Relaxed structures from a DFT study of CH3N(C)CH2CH2NC adsorbed on Al/Co-terminated CoAl(110)

They can include metastable forms and reference structures, such as a clean host or a free molecule. Learned potentials proposed many of the starting structures, and made any amorphous part.

A slab (Al32C5Co32H7N2), relaxed in rev-vdW-DF2 with the first 32 atoms held:
78
Lattice="9.8332 0 0 -3.2777 9.2708 0 0 0 25" pbc="T T F"
Al 0 0 6
Co 2.458 0 6
Al 4.917 0 6
Co 7.375 0 6
Co -0.819 2.318 6
Al 1.639 2.318 6
Co 4.097 2.318 6
Al 6.555 2.318 6
Al -1.639 4.635 6
Co 0.819 4.635 6
Al 3.278 4.635 6
Co 5.736 4.635 6
Co -2.458 6.953 6
Al 0 6.953 6
Co 2.458 6.953 6
Al 4.917 6.953 6
Co 0.819 1.159 8.007
Al 3.278 1.159 8.007
Co 5.736 1.159 8.007
Al 8.194 1.159 8.007
Al 0 3.477 8.007
Co 2.458 3.477 8.007
Al 4.917 3.477 8.007
Co 7.375 3.477 8.007
Co -0.819 5.794 8.007
Al 1.639 5.794 8.007
Co 4.097 5.794 8.007
Al 6.555 5.794 8.007
Al -1.639 8.112 8.007
Co 0.819 8.112 8.007
Al 3.278 8.112 8.007
Co 5.736 8.112 8.007
Al 0.005 0 10.02
Co 2.464 0.003 9.997
Co 7.367 0.002 10.014
Al 1.629 2.314 10.024
Co 4.081 2.309 9.982
Al 6.57 2.304 9.983
Co 9.004 2.33 10.017
Al -1.632 4.639 10.017
Co 0.827 4.621 10.027
Co 5.737 4.641 9.986
Al 3.268 4.656 10.004
Co 2.474 6.949 10.032
Co -2.458 6.955 9.987
Al -0.004 6.958 10.021
Al 4.913 6.956 10.044
Al 1.641 9.264 10.021
Co 0.831 1.161 11.949
Al 4.887 3.469 11.894
Co 5.81 1.251 12.028
Co 7.286 3.396 12.02
Co -0.844 5.794 11.952
Co 0.825 8.134 11.958
Co 5.755 8.114 11.954
Al 8.262 1.121 12.148
Al 3.294 1.159 12.095
Co 2.477 3.551 12.051
Al 1.55 5.841 12.103
Co 4.074 5.81 12.116
Al 6.576 5.797 12.05
Al -1.631 8.12 12.147
Al 3.281 8.158 12.148
Al -0.046 3.474 12.153
C 6.281 2.509 13.319
C 3.32 4.328 13.387
N 4.129 5.043 14.043
N 5.937 2.748 14.601
H 6.871 4.598 14.611
H 5.314 0.781 14.937
C 6.122 4.063 15.213
H 4.077 2.006 15.321
C 4.814 4.888 15.31
C 5.156 1.776 15.369
H 5.079 5.886 15.691
H 4.115 4.42 16.023
H 6.516 3.943 16.237
H 5.482 1.791 16.42

A slab (Al32C5Co32H7N2), relaxed in rev-vdW-DF2 with the first 32 atoms held:
78
Lattice="9.8332 0 0 -3.2777 9.2708 0 0 0 25" pbc="T T F"
Al 0 0 6
Co 2.458 0 6
Al 4.917 0 6
Co 7.375 0 6
Co -0.819 2.318 6
Al 1.639 2.318 6
Co 4.097 2.318 6
Al 6.555 2.318 6
Al -1.639 4.635 6
Co 0.819 4.635 6
Al 3.278 4.635 6
Co 5.736 4.635 6
Co -2.458 6.953 6
Al 0 6.953 6
Co 2.458 6.953 6
Al 4.917 6.953 6
Co 0.819 1.159 8.007
Al 3.278 1.159 8.007
Co 5.736 1.159 8.007
Al 8.194 1.159 8.007
Al 0 3.477 8.007
Co 2.458 3.477 8.007
Al 4.917 3.477 8.007
Co 7.375 3.477 8.007
Co -0.819 5.794 8.007
Al 1.639 5.794 8.007
Co 4.097 5.794 8.007
Al 6.555 5.794 8.007
Al -1.639 8.112 8.007
Co 0.819 8.112 8.007
Al 3.278 8.112 8.007
Co 5.736 8.112 8.007
Al 0.006 0.002 10.02
Al 4.924 0.008 10.024
Co 7.382 0.002 9.991
Co -0.809 2.317 9.996
Al 1.641 2.31 10.029
Co 4.091 2.322 10.012
Al 6.566 2.321 10.021
Co 0.821 4.622 9.99
Al 3.278 4.628 9.991
Co 5.719 4.648 10.01
Al 8.184 4.63 10.001
Al -0.021 6.951 10.023
Co 2.448 6.958 9.999
Al 4.922 6.96 10.02
Co 7.365 6.955 10.004
Co -0.791 9.259 10.033
Co 5.756 1.16 11.94
Co 7.403 3.501 11.947
Co -0.879 5.748 11.928
Co 0.824 1.155 11.952
Co 2.534 3.577 12.04
Co 4.008 5.709 12.005
Al 1.544 5.818 12.002
Co 5.741 8.123 11.958
Al 3.275 1.197 12.139
Al 8.201 1.18 12.144
Al 4.995 3.439 12.135
Al 0.023 3.468 12.143
Al -1.65 8.105 12.131
Co 0.826 8.118 12.085
Al 3.312 8.097 12.051
Al 6.506 5.791 12.162
C 3.107 4.789 13.336
C 1.195 7.791 13.774
N 2.915 4.928 14.659
H 4.04 6.669 14.706
H 2.113 3.011 14.866
N 1.435 7.551 14.927
C 2.14 3.952 15.427
C 3.396 6.099 15.392
H 1.103 4.298 15.577
C 2.27 6.996 15.94
H 4.006 5.766 16.253
H 2.613 3.794 16.409
H 2.739 7.817 16.51
H 1.639 6.437 16.651

A slab (Al32C5Co32H7N2), relaxed in rev-vdW-DF2 with the first 32 atoms held:
78
Lattice="9.8332 0 0 -3.2777 9.2708 0 0 0 25" pbc="T T F"
Al 0 0 6
Co 2.458 0 6
Al 4.917 0 6
Co 7.375 0 6
Co -0.819 2.318 6
Al 1.639 2.318 6
Co 4.097 2.318 6
Al 6.555 2.318 6
Al -1.639 4.635 6
Co 0.819 4.635 6
Al 3.278 4.635 6
Co 5.736 4.635 6
Co -2.458 6.953 6
Al 0 6.953 6
Co 2.458 6.953 6
Al 4.917 6.953 6
Co 0.819 1.159 8.007
Al 3.278 1.159 8.007
Co 5.736 1.159 8.007
Al 8.194 1.159 8.007
Al 0 3.477 8.007
Co 2.458 3.477 8.007
Al 4.917 3.477 8.007
Co 7.375 3.477 8.007
Co -0.819 5.794 8.007
Al 1.639 5.794 8.007
Co 4.097 5.794 8.007
Al 6.555 5.794 8.007
Al -1.639 8.112 8.007
Co 0.819 8.112 8.007
Al 3.278 8.112 8.007
Co 5.736 8.112 8.007
Al 0.008 0.003 10.035
Co 2.457 0 10.002
Co 7.376 0.004 10.028
Al 1.636 2.313 10.004
Co 4.115 2.312 10.022
Al 6.559 2.326 10.003
Co 8.996 2.32 10.039
Al -1.621 4.628 10.022
Co 0.822 4.633 10
Al 3.259 4.631 10.016
Co 5.726 4.628 10.019
Co 2.47 6.939 10.004
Co -2.459 6.967 9.981
Al 0.006 6.952 9.996
Al 4.917 6.964 9.979
Al 1.626 9.26 10.017
Co 2.417 3.439 11.934
Co -0.76 5.836 11.935
Co 0.789 8.066 11.938
Co 0.861 1.178 11.961
Co 5.81 1.183 12.007
Co 7.395 3.403 12.048
Al 6.68 5.762 11.971
Co 4.178 5.904 11.988
Co 5.659 7.99 12.04
Al 3.312 1.146 12.139
Al 8.293 1.075 12.149
Al 4.781 3.573 12.116
Al -1.66 8.12 12.14
Al 3.203 8.124 12.1
Al 0.002 3.494 12.152
Al 1.686 5.775 12.158
C 6.28 2.299 13.275
C 5.151 6.732 13.324
N 6.106 3.53 13.708
N 5.456 6.465 14.606
H 4.12 4.873 14.821
H 6.428 8.296 14.849
C 6.119 4.072 15.074
C 5.084 5.194 15.245
H 7.136 4.429 15.309
C 6.306 7.355 15.399
H 7.302 6.907 15.563
H 5.872 3.253 15.771
H 4.953 5.381 16.323
H 5.835 7.547 16.376

A slab (Al32C5Co32H7N2), relaxed in rev-vdW-DF2 with the first 32 atoms held:
78
Lattice="9.8332 0 0 -3.2777 9.2708 0 0 0 25" pbc="T T F"
Al 0 0 6
Co 2.458 0 6
Al 4.917 0 6
Co 7.375 0 6
Co -0.819 2.318 6
Al 1.639 2.318 6
Co 4.097 2.318 6
Al 6.555 2.318 6
Al -1.639 4.635 6
Co 0.819 4.635 6
Al 3.278 4.635 6
Co 5.736 4.635 6
Co -2.458 6.953 6
Al 0 6.953 6
Co 2.458 6.953 6
Al 4.917 6.953 6
Co 0.819 1.159 8.007
Al 3.278 1.159 8.007
Co 5.736 1.159 8.007
Al 8.194 1.159 8.007
Al 0 3.477 8.007
Co 2.458 3.477 8.007
Al 4.917 3.477 8.007
Co 7.375 3.477 8.007
Co -0.819 5.794 8.007
Al 1.639 5.794 8.007
Co 4.097 5.794 8.007
Al 6.555 5.794 8.007
Al -1.639 8.112 8.007
Co 0.819 8.112 8.007
Al 3.278 8.112 8.007
Co 5.736 8.112 8.007
Co 2.465 0.009 10
Co -0.82 2.327 10.021
Al 1.64 2.326 10.028
Co 4.1 2.309 9.99
Al 6.575 2.303 9.989
Al -1.637 4.634 10.021
Co 0.814 4.635 10.014
Al 3.26 4.644 10
Co 5.739 4.634 9.982
Co 7.372 6.947 9.997
Al -0.009 6.961 10.024
Co 2.461 6.953 10.016
Al 4.915 6.953 10.021
Al -3.268 9.267 10.024
Al 1.642 9.264 10.019
Co 4.094 9.266 10.016
Al 4.921 3.471 11.947
Co 0.855 1.176 11.952
Co 5.823 1.225 12.027
Co 7.317 3.375 12.026
Co 2.507 3.579 12.035
Co 4.035 5.728 12.012
Co -0.851 5.783 11.952
Co 0.824 8.145 11.952
Co 5.737 8.077 11.952
Al 8.277 1.1 12.139
Al 3.3 1.185 12.132
Al 1.562 5.849 12.121
Al 6.535 5.77 12.105
Al -1.637 8.115 12.131
Al -0.004 3.476 12.177
Al 3.285 8.11 12.169
C 6.357 2.441 13.334
C 3.576 4.49 13.386
N 6.087 2.609 14.638
N 3.802 4.207 14.582
H 6.825 4.535 14.612
H 5.536 0.611 14.927
C 6.2 3.921 15.274
C 5.385 1.582 15.41
H 4.304 1.803 15.441
C 4.815 4.609 15.524
H 4.976 5.705 15.478
H 6.72 3.819 16.242
H 5.784 1.564 16.436
H 4.455 4.359 16.533

A slab (Al32C5Co32H7N2), relaxed in rev-vdW-DF2 with the first 32 atoms held:
78
Lattice="9.8332 0 0 -3.2777 9.2708 0 0 0 25" pbc="T T F"
Al 0 0 6
Co 2.458 0 6
Al 4.917 0 6
Co 7.375 0 6
Co -0.819 2.318 6
Al 1.639 2.318 6
Co 4.097 2.318 6
Al 6.555 2.318 6
Al -1.639 4.635 6
Co 0.819 4.635 6
Al 3.278 4.635 6
Co 5.736 4.635 6
Co -2.458 6.953 6
Al 0 6.953 6
Co 2.458 6.953 6
Al 4.917 6.953 6
Co 0.819 1.159 8.007
Al 3.278 1.159 8.007
Co 5.736 1.159 8.007
Al 8.194 1.159 8.007
Al 0 3.477 8.007
Co 2.458 3.477 8.007
Al 4.917 3.477 8.007
Co 7.375 3.477 8.007
Co -0.819 5.794 8.007
Al 1.639 5.794 8.007
Co 4.097 5.794 8.007
Al 6.555 5.794 8.007
Al -1.639 8.112 8.007
Co 0.819 8.112 8.007
Al 3.278 8.112 8.007
Co 5.736 8.112 8.007
Al 4.919 0.003 9.992
Co 7.362 0.005 10.003
Al 9.829 0.004 10.006
Al 1.628 2.325 10.019
Co 4.104 2.308 10.003
Al 6.556 2.32 10.025
Co 9.004 2.32 10.005
Al 3.28 4.631 10.007
Co 5.741 4.626 10.002
Al 8.187 4.628 10.036
Co 0.794 4.656 10.015
Co -2.434 6.941 10.009
Al 4.928 6.945 10.014
Al 0.006 6.961 10.028
Co 2.455 6.96 9.998
Co -0.805 9.266 10.003
Co 0.786 1.159 11.947
Co 2.456 3.497 11.931
Co 4.108 5.761 11.942
Co 5.758 8.119 11.925
Co 5.656 1.065 12.024
Co 7.359 3.456 11.963
Co 0.909 8.225 12.023
Al 8.164 1.139 12.145
Al 3.194 1.215 12.125
Al 4.904 3.444 12.143
Al 0.007 3.474 12.135
Co -0.783 5.837 12.074
Al 1.68 5.796 12.095
Al 6.55 5.802 12.116
Al 3.365 8.047 12.102
Al -1.65 8.154 12.08
C 1.734 9.222 13.36
C -0.666 6.377 13.739
N 1.836 9.17 14.695
H 5.921 1.824 14.793
N -0.622 6.726 14.897
H 1.846 7.088 14.939
H -0.596 8.735 15.426
C 5.704 0.993 15.472
C 1.453 7.976 15.46
C -0.072 7.796 15.684
H 6.641 0.659 15.95
H 5.001 1.323 16.255
H 1.96 8.043 16.433
H -0.274 7.583 16.743
